Relaxed crystal structures

In7Sb24AsS48 (Cm), relaxed in HSE06+D3:
{"group": "Cm", "cell": {"a": 13.132, "b": 21.982, "c": 13.506, "beta": 91.75}, "sites": [["In", "2a", 0, 0, 0], ["In", "2a", 0.2457, 0, 0.427], ["In", "2a", 0.4988, 0, 0.0023], ["In", "4b", 0.2477, 0.25, 0.9298], ["In", "4b", 0.4927, 0.2471, 0.4994], ["Sb", "2a", 0.2212, 0, 0.8287], ["Sb", "2a", 0.4593, 0, 0.6083], ["Sb", "2a", 0.7277, 0, 0.8238], ["Sb", "2a", 0.9714, 0, 0.5936], ["Sb", "4b", 0.1845, 0.347, 0.6079], ["Sb", "4b", 0.1915, 0.1573, 0.6046], ["Sb", "4b", 0.1966, 0.4071, 0.1032], ["Sb", "4b", 0.2016, 0.0924, 0.1044], ["Sb", "4b", 0.2344, 0.249, 0.3239], ["Sb", "4b", 0.4411, 0.3419, 0.8292], ["Sb", "4b", 0.4446, 0.1572, 0.8315], ["Sb", "4b", 0.4517, 0.0873, 0.3428], ["Sb", "4b", 0.4618, 0.4028, 0.3195], ["Sb", "4b", 0.4788, 0.2478, 0.1067], ["As", "2a", 0.7633, 0, 0.3828], ["S", "2a", 0.0641, 0, 0.4341], ["S", "2a", 0.0885, 0, 0.1664], ["S", "2a", 0.3159, 0, 0.9928], ["S", "2a", 0.328, 0, 0.2656], ["S", "2a", 0.5534, 0, 0.4562], ["S", "2a", 0.5863, 0, 0.1697], ["S", "2a", 0.8171, 0, 0.99], ["S", "2a", 0.8553, 0, 0.2426], ["S", "4b", 0.0658, 0.2499, 0.9415], ["S", "4b", 0.0721, 0.4178, 0.6887], ["S", "4b", 0.0801, 0.0814, 0.6764], ["S", "4b", 0.0801, 0.2534, 0.6674], ["S", "4b", 0.0874, 0.3337, 0.1842], ["S", "4b", 0.0905, 0.1646, 0.4415], ["S", "4b", 0.091, 0.3403, 0.4428], ["S", "4b", 0.092, 0.1685, 0.182], ["S", "4b", 0.0948, 0.4122, 0.942], ["S", "4b", 0.0988, 0.0883, 0.9437], ["S", "4b", 0.3118, 0.2545, 0.4956], ["S", "4b", 0.3243, 0.0842, 0.7542], ["S", "4b", 0.3271, 0.2513, 0.7641], ["S", "4b", 0.3366, 0.4213, 0.7451], ["S", "4b", 0.3396, 0.0896, 0.4913], ["S", "4b", 0.3408, 0.42, 0.4625], ["S", "4b", 0.3423, 0.3288, 0.2442], ["S", "4b", 0.3473, 0.3391, 0.9873], ["S", "4b", 0.3485, 0.1625, 0.9915], ["S", "4b", 0.3491, 0.173, 0.2566]]}

HoIn7Sb24S48 (Cm), relaxed in HSE06+D3:
{"group": "Cm", "cell": {"a": 13.084, "b": 22.208, "c": 13.495, "beta": 91.1}, "sites": [["Ho", "2a", 0, 0, 0], ["In", "2a", 0.2316, 0, 0.4919], ["In", "2a", 0.4836, 0, 0.922], ["In", "2a", 0.7314, 0, 0.4894], ["In", "4b", 0.2315, 0.2542, 0.9915], ["In", "4b", 0.483, 0.2503, 0.4246], ["Sb", "2a", 0.0003, 0, 0.3226], ["Sb", "2a", 0.2554, 0, 0.08], ["Sb", "2a", 0.4898, 0, 0.3176], ["Sb", "2a", 0.742, 0, 0.1053], ["Sb", "4b", 0.007, 0.2522, 0.8141], ["Sb", "4b", 0.0263, 0.1639, 0.0833], ["Sb", "4b", 0.0363, 0.3417, 0.0931], ["Sb", "4b", 0.0376, 0.093, 0.5939], ["Sb", "4b", 0.0423, 0.4074, 0.596], ["Sb", "4b", 0.2555, 0.2507, 0.5983], ["Sb", "4b", 0.2839, 0.3432, 0.3228], ["Sb", "4b", 0.285, 0.1605, 0.321], ["Sb", "4b", 0.2863, 0.0912, 0.815], ["Sb", "4b", 0.3045, 0.4117, 0.829], ["S", "2a", 0.1546, 0, 0.6584], ["S", "2a", 0.1737, 0, 0.9127], ["S", "2a", 0.4003, 0, 0.7539], ["S", "2a", 0.4142, 0, 0.4856], ["S", "2a", 0.657, 0, 0.6588], ["S", "2a", 0.666, 0, 0.9354], ["S", "2a", 0.915, 0, 0.4865], ["S", "2a", 0.9273, 0, 0.7996], ["S", "4b", 0.1125, 0.0689, 0.1405], ["S", "4b", 0.1294, 0.341, 0.934], ["S", "4b", 0.1326, 0.1652, 0.9323], ["S", "4b", 0.1339, 0.0891, 0.4348], ["S", "4b", 0.1343, 0.4112, 0.4338], ["S", "4b", 0.1345, 0.4218, 0.1799], ["S", "4b", 0.1395, 0.1738, 0.6713], ["S", "4b", 0.1486, 0.331, 0.6766], ["S", "4b", 0.1548, 0.2553, 0.158], ["S", "4b", 0.1662, 0.2516, 0.4321], ["S", "4b", 0.3767, 0.0787, 0.2397], ["S", "4b", 0.3775, 0.4034, 0.9985], ["S", "4b", 0.3843, 0.0881, 0.9771], ["S", "4b", 0.3836, 0.1621, 0.4798], ["S", "4b", 0.3863, 0.338, 0.4831], ["S", "4b", 0.3912, 0.4194, 0.2458], ["S", "4b", 0.3948, 0.1688, 0.7357], ["S", "4b", 0.3993, 0.2496, 0.2575], ["S", "4b", 0.3988, 0.3326, 0.7443], ["S", "4b", 0.4143, 0.2457, 0.9776]]}

In7Sb24BS48 (Cm), relaxed in HSE06+D3:
{"group": "Cm", "cell": {"a": 13.01, "b": 22.014, "c": 13.513, "beta": 90.36}, "sites": [["In", "2a", 0, 0, 0], ["In", "2a", 0.2477, 0, 0.4379], ["In", "2a", 0.501, 0, 0.9999], ["In", "4b", 0.2506, 0.2509, 0.9316], ["In", "4b", 0.4978, 0.2526, 0.5039], ["Sb", "2a", 0.2674, 0, 0.8221], ["Sb", "2a", 0.5242, 0, 0.6097], ["Sb", "2a", 0.7707, 0, 0.83], ["Sb", "2a", 0.9839, 0, 0.5832], ["Sb", "4b", 0.0214, 0.2499, 0.1071], ["Sb", "4b", 0.0484, 0.3428, 0.833], ["Sb", "4b", 0.0554, 0.0916, 0.3266], ["Sb", "4b", 0.0567, 0.4093, 0.3359], ["Sb", "4b", 0.0577, 0.1572, 0.8281], ["Sb", "4b", 0.2715, 0.2507, 0.3286], ["Sb", "4b", 0.2953, 0.3439, 0.6018], ["Sb", "4b", 0.3034, 0.1575, 0.603], ["Sb", "4b", 0.304, 0.4083, 0.1057], ["Sb", "4b", 0.3058, 0.0924, 0.103], ["B", "2a", 0.7298, 0, 0.4279], ["S", "2a", 0.1722, 0, 0.266], ["S", "2a", 0.1837, 0, 0.9892], ["S", "2a", 0.4246, 0, 0.1682], ["S", "2a", 0.4325, 0, 0.4446], ["S", "2a", 0.6841, 0, 0.291], ["S", "2a", 0.6845, 0, 0.9958], ["S", "2a", 0.8769, 0, 0.4303], ["S", "2a", 0.9217, 0, 0.1674], ["S", "4b", 0.1488, 0.0896, 0.4885], ["S", "4b", 0.1512, 0.3384, 0.9913], ["S", "4b", 0.155, 0.0778, 0.743], ["S", "4b", 0.1552, 0.1609, 0.9888], ["S", "4b", 0.1568, 0.3287, 0.2545], ["S", "4b", 0.1565, 0.4206, 0.7548], ["S", "4b", 0.1616, 0.1671, 0.248], ["S", "4b", 0.1681, 0.2487, 0.7648], ["S", "4b", 0.1693, 0.4274, 0.4847], ["S", "4b", 0.1815, 0.2496, 0.4921], ["S", "4b", 0.3966, 0.3391, 0.4432], ["S", "4b", 0.4004, 0.4104, 0.9464], ["S", "4b", 0.4035, 0.0889, 0.9423], ["S", "4b", 0.4048, 0.4193, 0.6841], ["S", "4b", 0.4067, 0.328, 0.1851], ["S", "4b", 0.4077, 0.1607, 0.4463], ["S", "4b", 0.4116, 0.0811, 0.6843], ["S", "4b", 0.4117, 0.1696, 0.1839], ["S", "4b", 0.4141, 0.2524, 0.6688], ["S", "4b", 0.4344, 0.2509, 0.9412]]}

In7Sb25S48 (Cm), no spin, relaxed in HSE06+D3:
{"group": "Cm", "cell": {"a": 13.138, "b": 21.951, "c": 13.582, "beta": 91.96}, "sites": [["In", "2a", 0.0016, 0, 0.0026], ["In", "2a", 0.2463, 0, 0.4286], ["In", "2a", 0.5, 0, 0], ["In", "4b", 0.2504, 0.25, 0.9306], ["In", "4b", 0.4942, 0.2489, 0.5002], ["Sb", "2a", 0.2222, 0, 0.8316], ["Sb", "2a", 0.4605, 0, 0.6145], ["Sb", "2a", 0.7308, 0, 0.823], ["Sb", "2a", 0.9739, 0, 0.5945], ["Sb", "4b", 0.1851, 0.3465, 0.6087], ["Sb", "4b", 0.1933, 0.1578, 0.6055], ["Sb", "4b", 0.1973, 0.4066, 0.102], ["Sb", "4b", 0.2043, 0.0924, 0.1051], ["Sb", "4b", 0.2348, 0.2497, 0.3263], ["Sb", "4b", 0.442, 0.3419, 0.8296], ["Sb", "4b", 0.4466, 0.157, 0.8338], ["Sb", "4b", 0.4504, 0.0889, 0.3447], ["Sb", "4b", 0.4587, 0.4043, 0.3204], ["Sb", "4b", 0.4828, 0.249, 0.1068], ["Sb", "2a", 0.7467, 0, 0.3778], ["S", "2a", 0.0644, 0, 0.4352], ["S", "2a", 0.0941, 0, 0.1666], ["S", "2a", 0.3174, 0, 0.995], ["S", "2a", 0.3285, 0, 0.2683], ["S", "2a", 0.5567, 0, 0.4647], ["S", "2a", 0.5878, 0, 0.1668], ["S", "2a", 0.8187, 0, 0.9885], ["S", "2a", 0.8637, 0, 0.2343], ["S", "4b", 0.0685, 0.2497, 0.9432], ["S", "4b", 0.0727, 0.4165, 0.6913], ["S", "4b", 0.0831, 0.0811, 0.6772], ["S", "4b", 0.0813, 0.2526, 0.668], ["S", "4b", 0.086, 0.3353, 0.1843], ["S", "4b", 0.0942, 0.1638, 0.4434], ["S", "4b", 0.0909, 0.3393, 0.4444], ["S", "4b", 0.0944, 0.1684, 0.1842], ["S", "4b", 0.0958, 0.412, 0.9408], ["S", "4b", 0.1006, 0.0883, 0.9461], ["S", "4b", 0.313, 0.2546, 0.4967], ["S", "4b", 0.3268, 0.0836, 0.7579], ["S", "4b", 0.3277, 0.2523, 0.7653], ["S", "4b", 0.3384, 0.4213, 0.7443], ["S", "4b", 0.3417, 0.089, 0.4938], ["S", "4b", 0.3399, 0.4176, 0.4643], ["S", "4b", 0.3406, 0.3295, 0.2436], ["S", "4b", 0.3497, 0.3396, 0.9872], ["S", "4b", 0.3511, 0.1628, 0.9926], ["S", "4b", 0.352, 0.174, 0.26]]}

TlIn7Sb24S48 (Cm), relaxed in HSE06+D3:
{"group": "Cm", "cell": {"a": 13.094, "b": 22.045, "c": 13.508, "beta": 90.23}, "sites": [["Tl", "2a", 0, 0, 0], ["In", "2a", 0.2471, 0, 0.4346], ["In", "2a", 0.4973, 0, 0.0058], ["In", "2a", 0.747, 0, 0.4348], ["In", "4b", 0.2469, 0.2504, 0.9352], ["In", "4b", 0.4967, 0.25, 0.5053], ["Sb", "2a", 0.0166, 0, 0.6092], ["Sb", "2a", 0.2699, 0, 0.8267], ["Sb", "2a", 0.5181, 0, 0.6088], ["Sb", "2a", 0.7664, 0, 0.8313], ["Sb", "4b", 0.0171, 0.2493, 0.1093], ["Sb", "4b", 0.049, 0.3425, 0.8334], ["Sb", "4b", 0.0504, 0.0924, 0.3324], ["Sb", "4b", 0.0497, 0.4076, 0.3329], ["Sb", "4b", 0.0515, 0.1579, 0.8321], ["Sb", "4b", 0.2666, 0.2501, 0.3304], ["Sb", "4b", 0.2996, 0.1573, 0.6055], ["Sb", "4b", 0.2995, 0.4081, 0.1074], ["Sb", "4b", 0.3009, 0.093, 0.1056], ["Sb", "4b", 0.3007, 0.3423, 0.6066], ["S", "2a", 0.1639, 0, 0.2679], ["S", "2a", 0.1855, 0, 0.9937], ["S", "2a", 0.4154, 0, 0.1717], ["S", "2a", 0.4301, 0, 0.4429], ["S", "2a", 0.6642, 0, 0.2683], ["S", "2a", 0.6799, 0, 0.997], ["S", "2a", 0.9131, 0, 0.172], ["S", "2a", 0.9298, 0, 0.4433], ["S", "4b", 0.1477, 0.3383, 0.9929], ["S", "4b", 0.1494, 0.0885, 0.4925], ["S", "4b", 0.1489, 0.4114, 0.4924], ["S", "4b", 0.1498, 0.1612, 0.9923], ["S", "4b", 0.1545, 0.3292, 0.2535], ["S", "4b", 0.1558, 0.4199, 0.7541], ["S", "4b", 0.1573, 0.0801, 0.7521], ["S", "4b", 0.1584, 0.1688, 0.2525], ["S", "4b", 0.1646, 0.2496, 0.7683], ["S", "4b", 0.1797, 0.2498, 0.496], ["S", "4b", 0.3942, 0.4098, 0.9468], ["S", "4b", 0.3983, 0.3385, 0.4473], ["S", "4b", 0.3986, 0.1616, 0.4467], ["S", "4b", 0.3999, 0.0885, 0.9462], ["S", "4b", 0.406, 0.171, 0.1856], ["S", "4b", 0.4061, 0.33, 0.1872], ["S", "4b", 0.4058, 0.4206, 0.6868], ["S", "4b", 0.4067, 0.0797, 0.6851], ["S", "4b", 0.4151, 0.2502, 0.6717], ["S", "4b", 0.4298, 0.2503, 0.9432]]}

In7Sb24AsS48 (Cm), relaxed in r2SCAN+rVV10:
{"group": "Cm", "cell": {"a": 13.452, "b": 22.38, "c": 13.92, "beta": 92.86}, "sites": [["In", "2a", 0, 0, 0], ["In", "2a", 0.2484, 0, 0.5676], ["In", "2a", 0.497, 0, 0.0018], ["In", "4b", 0.0042, 0.2461, 0.5049], ["In", "4b", 0.2487, 0.2501, 0.0636], ["Sb", "2a", 0.0323, 0, 0.391], ["Sb", "2a", 0.2705, 0, 0.164], ["Sb", "2a", 0.5171, 0, 0.4104], ["Sb", "2a", 0.762, 0, 0.1715], ["Sb", "4b", 0.0084, 0.2487, 0.8939], ["Sb", "4b", 0.0367, 0.4026, 0.6766], ["Sb", "4b", 0.0485, 0.0869, 0.6474], ["Sb", "4b", 0.0599, 0.1563, 0.1589], ["Sb", "4b", 0.0639, 0.341, 0.1645], ["Sb", "4b", 0.2528, 0.2503, 0.67], ["Sb", "4b", 0.3011, 0.0919, 0.8959], ["Sb", "4b", 0.3073, 0.4072, 0.8975], ["Sb", "4b", 0.3134, 0.1588, 0.396], ["Sb", "4b", 0.3196, 0.3464, 0.3872], ["As", "2a", 0.7285, 0, 0.6156], ["S", "2a", 0.1715, 0, 0.7252], ["S", "2a", 0.1802, 0, 0.0026], ["S", "2a", 0.41, 0, 0.8367], ["S", "2a", 0.4279, 0, 0.5635], ["S", "2a", 0.641, 0, 0.7522], ["S", "2a", 0.6773, 0, 0.0082], ["S", "2a", 0.9113, 0, 0.8348], ["S", "2a", 0.9404, 0, 0.537], ["S", "4b", 0.1384, 0.1759, 0.7313], ["S", "4b", 0.1501, 0.1629, 0.0037], ["S", "4b", 0.15, 0.3391, 0.0098], ["S", "4b", 0.1507, 0.3286, 0.7525], ["S", "4b", 0.1507, 0.4204, 0.5381], ["S", "4b", 0.1554, 0.0888, 0.5038], ["S", "4b", 0.1576, 0.4227, 0.2493], ["S", "4b", 0.1696, 0.0813, 0.2383], ["S", "4b", 0.1767, 0.2515, 0.2271], ["S", "4b", 0.1811, 0.2573, 0.5014], ["S", "4b", 0.3989, 0.1693, 0.8167], ["S", "4b", 0.401, 0.0883, 0.0536], ["S", "4b", 0.407, 0.1661, 0.5584], ["S", "4b", 0.4071, 0.3412, 0.5525], ["S", "4b", 0.4072, 0.4125, 0.0565], ["S", "4b", 0.409, 0.3351, 0.815], ["S", "4b", 0.4173, 0.0831, 0.3248], ["S", "4b", 0.4198, 0.2519, 0.3365], ["S", "4b", 0.4285, 0.2506, 0.0541], ["S", "4b", 0.428, 0.4149, 0.3081]]}

In7GaSb24S48 (Cm), relaxed in HSE06+D3:
{"group": "Cm", "cell": {"a": 13.028, "b": 22.046, "c": 13.52, "beta": 90.14}, "sites": [["In", "2a", 0, 0, 0], ["In", "2a", 0.248, 0, 0.5687], ["In", "2a", 0.5003, 0, 0], ["In", "4b", 0.25, 0.2502, 0.0696], ["In", "4b", 0.4992, 0.2507, 0.4989], ["Ga", "2a", 0.7431, 0, 0.5719], ["Sb", "2a", 0.0101, 0, 0.401], ["Sb", "2a", 0.2692, 0, 0.1754], ["Sb", "2a", 0.5207, 0, 0.3929], ["Sb", "2a", 0.771, 0, 0.1733], ["Sb", "4b", 0.0204, 0.2499, 0.8939], ["Sb", "4b", 0.0509, 0.092, 0.6717], ["Sb", "4b", 0.0514, 0.3426, 0.1693], ["Sb", "4b", 0.054, 0.1575, 0.1709], ["Sb", "4b", 0.0552, 0.408, 0.6685], ["Sb", "4b", 0.2705, 0.2494, 0.6733], ["Sb", "4b", 0.2999, 0.3429, 0.3976], ["Sb", "4b", 0.3034, 0.1577, 0.3969], ["Sb", "4b", 0.3026, 0.4079, 0.8969], ["Sb", "4b", 0.3036, 0.0923, 0.8969], ["S", "2a", 0.1676, 0, 0.7361], ["S", "2a", 0.1835, 0, 0.0088], ["S", "2a", 0.4195, 0, 0.8327], ["S", "2a", 0.4321, 0, 0.5582], ["S", "2a", 0.6754, 0, 0.7291], ["S", "2a", 0.6839, 0, 0.0071], ["S", "2a", 0.915, 0, 0.5626], ["S", "2a", 0.9183, 0, 0.8335], ["S", "4b", 0.1479, 0.0884, 0.5124], ["S", "4b", 0.1524, 0.1613, 0.0115], ["S", "4b", 0.1517, 0.3384, 0.0109], ["S", "4b", 0.1567, 0.0786, 0.2526], ["S", "4b", 0.1583, 0.1694, 0.7506], ["S", "4b", 0.1578, 0.3287, 0.7486], ["S", "4b", 0.1578, 0.4208, 0.2488], ["S", "4b", 0.159, 0.4165, 0.5126], ["S", "4b", 0.1682, 0.2496, 0.2359], ["S", "4b", 0.1828, 0.2501, 0.5078], ["S", "4b", 0.4001, 0.3383, 0.5572], ["S", "4b", 0.4015, 0.4111, 0.0562], ["S", "4b", 0.4024, 0.0887, 0.0572], ["S", "4b", 0.404, 0.1607, 0.5561], ["S", "4b", 0.4071, 0.329, 0.8173], ["S", "4b", 0.4082, 0.4189, 0.3168], ["S", "4b", 0.4103, 0.0807, 0.3163], ["S", "4b", 0.4107, 0.1692, 0.8168], ["S", "4b", 0.4162, 0.2498, 0.3327], ["S", "4b", 0.4336, 0.2501, 0.0597]]}

BiIn7Sb24S48 (Cm), relaxed in HSE06+D3:
{"group": "Cm", "cell": {"a": 13.081, "b": 22.207, "c": 13.474, "beta": 90.77}, "sites": [["Bi", "2a", 0, 0, 0], ["In", "2a", 0.2367, 0, 0.4808], ["In", "2a", 0.4877, 0, 0.908], ["In", "2a", 0.7366, 0, 0.4771], ["In", "4b", 0.2374, 0.2557, 0.9797], ["In", "4b", 0.488, 0.2498, 0.4118], ["Sb", "2a", 0.0067, 0, 0.3097], ["Sb", "2a", 0.2632, 0, 0.0728], ["Sb", "2a", 0.4984, 0, 0.3065], ["Sb", "2a", 0.7477, 0, 0.0906], ["Sb", "4b", 0.0113, 0.2516, 0.8034], ["Sb", "4b", 0.0342, 0.1643, 0.0745], ["Sb", "4b", 0.0403, 0.3428, 0.0815], ["Sb", "4b", 0.042, 0.093, 0.5825], ["Sb", "4b", 0.0462, 0.4077, 0.5836], ["Sb", "4b", 0.2597, 0.2508, 0.5855], ["Sb", "4b", 0.2903, 0.0923, 0.8044], ["Sb", "4b", 0.2897, 0.1595, 0.3089], ["Sb", "4b", 0.2904, 0.343, 0.3092], ["Sb", "4b", 0.3073, 0.4109, 0.8177], ["S", "2a", 0.1574, 0, 0.6471], ["S", "2a", 0.172, 0, 0.9089], ["S", "2a", 0.4032, 0, 0.7413], ["S", "2a", 0.4193, 0, 0.4742], ["S", "2a", 0.6615, 0, 0.6468], ["S", "2a", 0.67, 0, 0.9216], ["S", "2a", 0.9199, 0, 0.4739], ["S", "2a", 0.9313, 0, 0.7955], ["S", "4b", 0.1287, 0.0737, 0.1387], ["S", "4b", 0.133, 0.3412, 0.9211], ["S", "4b", 0.1383, 0.1663, 0.9209], ["S", "4b", 0.1389, 0.0888, 0.4229], ["S", "4b", 0.1395, 0.4112, 0.4216], ["S", "4b", 0.1412, 0.4222, 0.1674], ["S", "4b", 0.1464, 0.1722, 0.66], ["S", "4b", 0.1502, 0.3298, 0.6632], ["S", "4b", 0.1593, 0.2562, 0.1464], ["S", "4b", 0.1713, 0.2513, 0.419], ["S", "4b", 0.3772, 0.3974, 0.9861], ["S", "4b", 0.3855, 0.0787, 0.2288], ["S", "4b", 0.3884, 0.0875, 0.9662], ["S", "4b", 0.3887, 0.1618, 0.4677], ["S", "4b", 0.3912, 0.3379, 0.47], ["S", "4b", 0.3971, 0.42, 0.2318], ["S", "4b", 0.3989, 0.1682, 0.7254], ["S", "4b", 0.4011, 0.3311, 0.7318], ["S", "4b", 0.4044, 0.2494, 0.2446], ["S", "4b", 0.4201, 0.2445, 0.9678]]}

YIn7Sb24S48 (Cm), relaxed in HSE06+D3:
{"group": "Cm", "cell": {"a": 13.086, "b": 22.209, "c": 13.492, "beta": 91.04}, "sites": [["Y", "2a", 0, 0, 0], ["In", "2a", 0.2323, 0, 0.4914], ["In", "2a", 0.4843, 0, 0.9211], ["In", "2a", 0.7319, 0, 0.4887], ["In", "4b", 0.2322, 0.2543, 0.9907], ["In", "4b", 0.4836, 0.2503, 0.4237], ["Sb", "2a", 0.001, 0, 0.3222], ["Sb", "2a", 0.2565, 0, 0.0798], ["Sb", "2a", 0.4908, 0, 0.3168], ["Sb", "2a", 0.7425, 0, 0.1043], ["Sb", "4b", 0.0076, 0.2523, 0.8133], ["Sb", "4b", 0.0272, 0.164, 0.0829], ["Sb", "4b", 0.0367, 0.3417, 0.0924], ["Sb", "4b", 0.0383, 0.0931, 0.5934], ["Sb", "4b", 0.0427, 0.4073, 0.5953], ["Sb", "4b", 0.2561, 0.2507, 0.5975], ["Sb", "4b", 0.2845, 0.3433, 0.3221], ["Sb", "4b", 0.2856, 0.1605, 0.3203], ["Sb", "4b", 0.2868, 0.0912, 0.8147], ["Sb", "4b", 0.305, 0.4116, 0.8282], ["S", "2a", 0.155, 0, 0.658], ["S", "2a", 0.1748, 0, 0.9125], ["S", "2a", 0.4008, 0, 0.7531], ["S", "2a", 0.4149, 0, 0.4849], ["S", "2a", 0.6572, 0, 0.6581], ["S", "2a", 0.6666, 0, 0.9345], ["S", "2a", 0.9155, 0, 0.4861], ["S", "2a", 0.9276, 0, 0.7986], ["S", "4b", 0.1139, 0.0692, 0.1405], ["S", "4b", 0.1299, 0.341, 0.9332], ["S", "4b", 0.1334, 0.1652, 0.9316], ["S", "4b", 0.1346, 0.089, 0.4343], ["S", "4b", 0.135, 0.4112, 0.433], ["S", "4b", 0.1354, 0.4218, 0.1791], ["S", "4b", 0.1404, 0.1736, 0.6708], ["S", "4b", 0.1491, 0.331, 0.6758], ["S", "4b", 0.1553, 0.2553, 0.1572], ["S", "4b", 0.1668, 0.2516, 0.4313], ["S", "4b", 0.3774, 0.4028, 0.9977], ["S", "4b", 0.3776, 0.0787, 0.2391], ["S", "4b", 0.3843, 0.1621, 0.479], ["S", "4b", 0.3851, 0.0881, 0.9765], ["S", "4b", 0.3868, 0.338, 0.4823], ["S", "4b", 0.3919, 0.4195, 0.2451], ["S", "4b", 0.3954, 0.1688, 0.735], ["S", "4b", 0.3992, 0.3324, 0.7435], ["S", "4b", 0.3999, 0.2496, 0.2566], ["S", "4b", 0.415, 0.2455, 0.9771]]}

In7AlSb24S48 (Cm), relaxed in HSE06+D3:
{"group": "Cm", "cell": {"a": 13.031, "b": 22.04, "c": 13.523, "beta": 90.1}, "sites": [["In", "2a", 0, 0, 0], ["In", "2a", 0.2477, 0, 0.568], ["In", "2a", 0.5002, 0, 0.9993], ["In", "4b", 0.25, 0.2502, 0.069], ["In", "4b", 0.4992, 0.2505, 0.4983], ["Al", "2a", 0.7423, 0, 0.5728], ["Sb", "2a", 0.0093, 0, 0.4017], ["Sb", "2a", 0.2688, 0, 0.1746], ["Sb", "2a", 0.5199, 0, 0.3922], ["Sb", "2a", 0.7707, 0, 0.1729], ["Sb", "4b", 0.0204, 0.25, 0.8933], ["Sb", "4b", 0.0508, 0.092, 0.6714], ["Sb", "4b", 0.0513, 0.3427, 0.1687], ["Sb", "4b", 0.0542, 0.1575, 0.1705], ["Sb", "4b", 0.0565, 0.408, 0.6674], ["Sb", "4b", 0.2707, 0.2492, 0.6725], ["Sb", "4b", 0.2998, 0.3429, 0.3971], ["Sb", "4b", 0.3033, 0.1577, 0.3964], ["Sb", "4b", 0.3029, 0.4079, 0.8966], ["Sb", "4b", 0.3038, 0.0923, 0.8962], ["S", "2a", 0.1675, 0, 0.7355], ["S", "2a", 0.1835, 0, 0.0081], ["S", "2a", 0.4192, 0, 0.8321], ["S", "2a", 0.4318, 0, 0.5576], ["S", "2a", 0.6767, 0, 0.728], ["S", "2a", 0.6838, 0, 0.0067], ["S", "2a", 0.9127, 0, 0.5626], ["S", "2a", 0.9189, 0, 0.8333], ["S", "4b", 0.1474, 0.0884, 0.512], ["S", "4b", 0.1523, 0.1613, 0.0111], ["S", "4b", 0.1517, 0.3385, 0.0102], ["S", "4b", 0.1562, 0.0784, 0.2522], ["S", "4b", 0.1584, 0.1693, 0.7503], ["S", "4b", 0.1584, 0.3288, 0.7478], ["S", "4b", 0.1578, 0.4207, 0.2484], ["S", "4b", 0.161, 0.4175, 0.5123], ["S", "4b", 0.1682, 0.2496, 0.2354], ["S", "4b", 0.1827, 0.2501, 0.5074], ["S", "4b", 0.4001, 0.3382, 0.5566], ["S", "4b", 0.4014, 0.411, 0.056], ["S", "4b", 0.4025, 0.0888, 0.0565], ["S", "4b", 0.404, 0.1605, 0.5554], ["S", "4b", 0.4069, 0.3288, 0.8169], ["S", "4b", 0.4081, 0.4189, 0.3165], ["S", "4b", 0.41, 0.0807, 0.3153], ["S", "4b", 0.4116, 0.1687, 0.8157], ["S", "4b", 0.4162, 0.2497, 0.3321], ["S", "4b", 0.4335, 0.2499, 0.059]]}
